Relaxed surfaces of Se19Bi26ThS3 (R3)

Miller indices refer to the conventional cell with roughly a = 11.2 Å, c = 40.2 Å. A slab's termination, or an adsorbate's site, needn't be the most stable one. Unless it was free, the lattice is the bulk crystal's, which may come from another functional.

A (0001) slab with H added as an adsorbate (26 Bi, 1 H, 3 S, 19 Se and 1 Th atoms), relaxed in r2SCAN with the first 28 atoms held:
50
Lattice="11.3508 0 0 -5.6754 9.83 0 0 0 26.7698" pbc="T T F"
Bi 7.349 1.413 6.576
Bi 3.224 2.759 6.576
Bi -0.777 4.163 6.562
Bi 6.453 5.658 6.576
Bi 2.458 7.076 6.562
Bi -1.682 8.421 6.562
Se 0 0 7.049
Bi 4.899 0.906 8.288
Bi 8.117 3.79 8.288
Bi 4.01 5.135 8.288
Bi 0 6.553 8.26
Bi 0.825 2.338 8.372
Bi -4.063 7.947 8.372
Bi 3.238 9.375 8.372
Se 2.454 0.449 11.041
Se 9.735 1.9 11.041
Se 5.675 3.277 11.019
Se 1.564 4.622 11.009
Se -2.455 6.164 11.009
Se 4.838 7.481 11.041
Se 0.891 8.874 11.009
Bi 7.318 1.419 12.492
Bi 3.245 2.783 12.492
Bi -0.756 4.195 12.511
Bi 6.463 5.628 12.492
Bi 2.421 7.078 12.511
Bi -1.664 8.388 12.511
Bi 0 0 12.558
Se 0.771 2.329 14.306
Se -4.033 7.98 14.3
Se 3.237 9.319 14.305
Se 4.91 1.052 14.377
Se 8.013 3.731 14.377
Se 4.148 5.07 14.409
Se -0.042 6.572 14.372
Bi 2.446 0.462 16.226
Bi 9.738 1.871 16.219
Th 5.697 3.295 16.242
Bi -2.405 6.114 16.209
Bi 4.869 7.476 16.23
Bi 0.834 8.878 16.208
Bi 1.603 4.647 17.311
S 7.321 1.389 17.437
S 6.458 5.652 17.48
S 3.441 2.557 17.622
Se 0.025 0.015 17.668
Se -1.621 8.419 17.678
Se 2.536 7.326 17.844
Se -1.192 4.149 17.852
H 1.671 4.586 19.107

A (0001) slab with H added as an adsorbate (26 Bi, 1 H, 3 S, 19 Se and 1 Th atoms), relaxed in r2SCAN with the first 28 atoms held:
50
Lattice="11.3508 0 0 -5.6754 9.83 0 0 0 26.7698" pbc="T T F"
Bi 7.349 1.413 6.576
Bi 3.224 2.759 6.576
Bi -0.777 4.163 6.562
Bi 6.453 5.658 6.576
Bi 2.458 7.076 6.562
Bi -1.682 8.421 6.562
Se 0 0 7.049
Bi 4.899 0.906 8.288
Bi 8.117 3.79 8.288
Bi 4.01 5.135 8.288
Bi 0 6.553 8.26
Bi 0.825 2.338 8.372
Bi -4.063 7.947 8.372
Bi 3.238 9.375 8.372
Se 2.454 0.449 11.041
Se 9.735 1.9 11.041
Se 5.675 3.277 11.019
Se 1.564 4.622 11.009
Se -2.455 6.164 11.009
Se 4.838 7.481 11.041
Se 0.891 8.874 11.009
Bi 7.318 1.419 12.492
Bi 3.245 2.783 12.492
Bi -0.756 4.195 12.511
Bi 6.463 5.628 12.492
Bi 2.421 7.078 12.511
Bi -1.664 8.388 12.511
Bi 0 0 12.558
Se 0.764 2.36 14.315
Se -3.966 8.014 14.306
Se 3.198 9.358 14.287
Se 4.89 1.03 14.396
Se 8.008 3.731 14.392
Se 4.132 5.014 14.382
Se 0.021 6.543 14.363
H 4.898 7.516 16.093
Bi 2.427 0.458 16.229
Bi 9.73 1.854 16.209
Th 5.672 3.265 16.236
Bi 1.643 4.685 16.226
Bi -2.412 6.084 16.229
Bi 0.844 8.877 16.22
S 7.316 1.367 17.463
S 3.253 2.823 17.49
Se -0.803 4.198 17.638
S 6.748 5.348 17.669
Se -1.639 8.45 17.671
Se 0.113 0.359 17.899
Se 2.101 6.964 17.889
Bi 4.933 7.465 17.883

A (0001) slab (26 Bi, 3 S, 19 Se and 1 Th atoms), relaxed in r2SCAN with the first 28 atoms held:
49
Lattice="11.3508 0 0 -5.6754 9.83 0 0 0 26.7698" pbc="T T F"
Bi 7.349 1.413 6.576
Bi 3.224 2.759 6.576
Bi -0.777 4.163 6.562
Bi 6.453 5.658 6.576
Bi 2.458 7.076 6.562
Bi -1.682 8.421 6.562
Se 0 0 7.049
Bi 4.899 0.906 8.288
Bi 8.117 3.79 8.288
Bi 4.01 5.135 8.288
Bi 0 6.553 8.26
Bi 0.825 2.338 8.372
Bi -4.063 7.947 8.372
Bi 3.238 9.375 8.372
Se 2.454 0.449 11.041
Se 9.735 1.9 11.041
Se 5.675 3.277 11.019
Se 1.564 4.622 11.009
Se -2.455 6.164 11.009
Se 4.838 7.481 11.041
Se 0.891 8.874 11.009
Bi 7.318 1.419 12.492
Bi 3.245 2.783 12.492
Bi -0.756 4.195 12.511
Bi 6.463 5.628 12.492
Bi 2.421 7.078 12.511
Bi -1.664 8.388 12.511
Bi 0 0 12.558
Se 0.764 2.362 14.324
Se -4.012 7.988 14.323
Se 3.248 9.311 14.324
Se 4.912 1.039 14.408
Se 7.995 3.735 14.408
Se 4.119 5.057 14.408
Se 0 6.554 14.39
Bi 2.424 0.469 16.241
Bi 9.733 1.866 16.241
Bi 4.869 7.497 16.241
Th 5.675 3.278 16.273
Bi 1.615 4.686 16.257
Bi -2.426 6.089 16.257
Bi 0.81 8.888 16.257
S 7.304 1.405 17.491
S 3.238 2.803 17.489
S 6.483 5.625 17.489
Se 0 0.001 17.691
Se -0.824 4.194 17.688
Se 2.455 7.02 17.688
Se -1.631 8.449 17.688
